Relaxed point defects in CdTiO3 (R-3)

Each is one defect in a periodic cell, named by the atoms that it adds and removes. Nearby atoms may have rearranged, and its site needn't be the most stable one. Unless it was free, the lattice is the bulk crystal's, which may come from another functional.

One O vacancy (Cd16O47Ti16), loosely relaxed in r2SCAN:
79
Lattice="-5.2472 -9.0884 0 -10.4944 0 0 -5.2472 -3.0295 -9.9113" pbc="T T T"
Cd -15.724 -9.084 -9.488
Cd -7.892 -4.588 -9.496
Cd -13.118 -4.534 -9.467
Cd -10.451 -9.148 -9.421
O -6.942 -2.79 -8.578
O -12.129 -2.741 -8.571
O -14.675 -10.793 -8.523
O -17.751 -9.133 -8.527
O -12.496 -9.146 -8.517
O -14.78 -7.324 -8.525
O -9.552 -7.328 -8.516
O -12.068 -6.254 -8.526
O -6.836 -6.293 -8.539
O -15.144 -4.628 -8.548
O -9.896 -4.607 -8.538
O -9.419 -10.878 -8.343
Ti -13.107 -7.572 -7.666
Ti -5.366 -3.106 -7.691
Ti -10.475 -3.041 -7.679
Ti -7.907 -7.506 -7.639
Ti -18.286 -10.476 -7.291
Ti -13.148 -10.574 -7.175
Ti -15.724 -6.105 -7.188
Ti -10.536 -6.04 -7.175
O -11.465 -10.892 -6.355
O -5.925 -4.516 -6.389
O -16.708 -10.86 -6.337
O -8.493 -9.059 -6.305
O -13.731 -9.025 -6.313
O -16.799 -7.388 -6.317
O -11.553 -7.379 -6.331
O -14.071 -6.277 -6.341
O -8.837 -6.303 -6.335
O -11.146 -4.48 -6.34
O -8.944 -2.823 -6.33
Cd -13.352 -4.047 -5.83
Cd -15.732 -9.109 -5.351
Cd -10.53 -9.109 -5.385
Cd -7.877 -4.527 -5.357
Cd -5.141 -3.082 -4.561
Cd -7.861 -7.586 -4.486
Cd -13.129 -7.443 -4.527
Cd -10.54 -3.079 -4.505
O -12.088 -9.251 -3.583
O -6.802 -9.301 -3.558
O -9.878 -7.629 -3.59
O -6.891 -5.821 -3.555
O -9.405 -4.744 -3.573
O -12.517 -3.083 -3.558
O -7.173 -3.088 -3.581
O -9.529 -1.31 -3.562
O -4.282 -1.252 -3.585
O -15.123 -7.662 -3.546
O -12.123 -5.787 -3.541
O -4.189 -4.807 -3.505
Ti -10.482 -6.055 -2.719
Ti -5.233 -6.085 -2.673
Ti -7.838 -1.53 -2.75
Ti -2.625 -1.534 -2.709
Ti -13.113 -4.564 -2.268
Ti -15.732 -9.115 -2.218
Ti -10.482 -9.087 -2.249
Ti -7.84 -4.555 -2.223
O -14.069 -9.383 -1.362
O -8.836 -9.356 -1.368
O -11.058 -7.517 -1.364
O -8.904 -5.85 -1.364
O -11.437 -4.807 -1.363
O -8.441 -2.985 -1.377
O -3.244 -2.99 -1.374
O -11.553 -1.325 -1.361
O -6.29 -1.307 -1.389
O -5.812 -7.559 -1.306
O -14.146 -5.875 -1.312
O -6.203 -4.848 -1.336
Cd -13.084 -7.61 -0.52
Cd -7.866 -7.577 -0.462
Cd -5.261 -3.052 -0.459
Cd -10.474 -3.036 -0.468
